Relaxed crystal structures

NbMoN (P4/nmm), relaxed in PBE:
{"group": "P4/nmm", "origin": 2, "cell": {"a": 3.099, "c": 7.825}, "sites": [["Mo", "2c", 0.25, 0.25, 0.0967], ["Nb", "2c", 0.25, 0.25, 0.6625], ["N", "2c", 0.25, 0.25, 0.3713]]}

TaMoN2 (P4/mmm), relaxed in PBE:
{"group": "P4/mmm", "cell": {"a": 3.102, "c": 4.362}, "sites": [["Ta", "1a", 0, 0, 0], ["Mo", "1d", 0.5, 0.5, 0.5], ["N", "1c", 0.5, 0.5, 0], ["N", "1b", 0, 0, 0.5]]}

Ta3Mo2CN2 (I4/mmm), relaxed in PBE:
{"group": "I4/mmm", "cell": {"a": 3.135, "c": 19.903}, "sites": [["Ta", "2a", 0, 0, 0], ["C", "2b", 0, 0, 0.5], ["Ta", "4e", 0, 0, 0.385], ["N", "4e", 0, 0, 0.1071], ["Mo", "4e", 0, 0, 0.2116]]}

TaWMoN (P4/nmm), relaxed in PBE:
{"group": "P4/nmm", "origin": 2, "cell": {"a": 3.119, "c": 11.021}, "sites": [["W", "2c", 0.25, 0.25, 0.0757], ["Mo", "2c", 0.25, 0.25, 0.7852], ["Ta", "2c", 0.25, 0.25, 0.3835], ["N", "2c", 0.25, 0.25, 0.5875]]}

Ta3WMo2N2 (P4mm), relaxed in PBE:
{"group": "P4mm", "cell": {"a": 3.127, "c": 11.149}, "sites": [["Ta", "1a", 0, 0, 0], ["Mo", "1b", 0.5, 0.5, 0.1436], ["Ta", "1a", 0, 0, 0.3077], ["N", "1b", 0.5, 0.5, 0.3405], ["N", "1a", 0, 0, 0.5116], ["Ta", "1b", 0.5, 0.5, 0.5407], ["Mo", "1a", 0, 0, 0.7082], ["W", "1b", 0.5, 0.5, 0.8449]]}

Ta5W3Mo4N4 (P4mm), relaxed in PBE:
{"group": "P4mm", "cell": {"a": 4.415, "c": 11.082}, "sites": [["Ta", "1a", 0, 0, 0], ["W", "1b", 0.5, 0.5, -0.0005], ["Mo", "2c", 0.5, 0, 0.1405], ["Ta", "1a", 0, 0, 0.3067], ["Ta", "1b", 0.5, 0.5, 0.3076], ["N", "2c", 0.5, 0, 0.3381], ["N", "1a", 0, 0, 0.5111], ["N", "1b", 0.5, 0.5, 0.5113], ["Ta", "2c", 0.5, 0, 0.54], ["Mo", "1a", 0, 0, 0.7085], ["Mo", "1b", 0.5, 0.5, 0.7084], ["W", "2c", 0.5, 0, 0.8465]]}

Ta2MoN (P63/mmc), relaxed in PBE:
{"group": "P6_3/mmc", "cell": {"a": 3.062, "c": 14.146}, "sites": [["N", "2a", 0, 0, 0], ["Ta", "4f", "1/3", "2/3", 0.0901], ["Mo", "2d", "1/3", "2/3", 0.75]]}
